Relaxed crystal structures

V2ReRh9 (R3m), relaxed in r2SCAN:
{"group": "R3m", "cell": {"a": 5.384, "c": 19.471}, "sites": [["V", "3a", 0, 0, 0], ["V", "3a", 0, 0, 0.2182], ["Re", "3a", 0, 0, 0.4386], ["Rh", "9b", 0.1659, 0.8341, 0.3293], ["Rh", "9b", 0.1665, 0.8335, 0.5519], ["Rh", "9b", 0.1666, 0.8334, 0.7739]]}

VMn3Rh4 (Im-3m), relaxed in r2SCAN:
{"group": "Im-3m", "cell": {"a": 6.055}, "sites": [["V", "2a", 0, 0, 0], ["Mn", "6b", 0, 0.5, 0.5], ["Rh", "8c", 0.25, 0.25, 0.25]]}

TiVRh6 (Fm-3m), relaxed in r2SCAN:
{"group": "Fm-3m", "cell": {"a": 7.592}, "sites": [["V", "4a", 0, 0, 0], ["Ti", "4b", 0.5, 0.5, 0.5], ["Rh", "24d", 0, 0.25, 0.25]]}

VRh3Ir4 (P4/mmm), relaxed in r2SCAN:
{"group": "P4/mmm", "cell": {"a": 3.813, "c": 7.605}, "sites": [["V", "1a", 0, 0, 0], ["Rh", "1c", 0.5, 0.5, 0], ["Rh", "1b", 0, 0, 0.5], ["Rh", "1d", 0.5, 0.5, 0.5], ["Ir", "4i", 0, 0.5, 0.2448]]}

V2Rh3Ir3 (R-3m), relaxed in r2SCAN:
{"group": "R-3m", "cell": {"a": 5.363, "c": 13.135}, "sites": [["V", "3a", 0, 0, 0], ["V", "3b", 0, 0, 0.5], ["Rh", "9e", 0.5, 0, 0], ["Ir", "9d", 0.5, 0, 0.5]]}
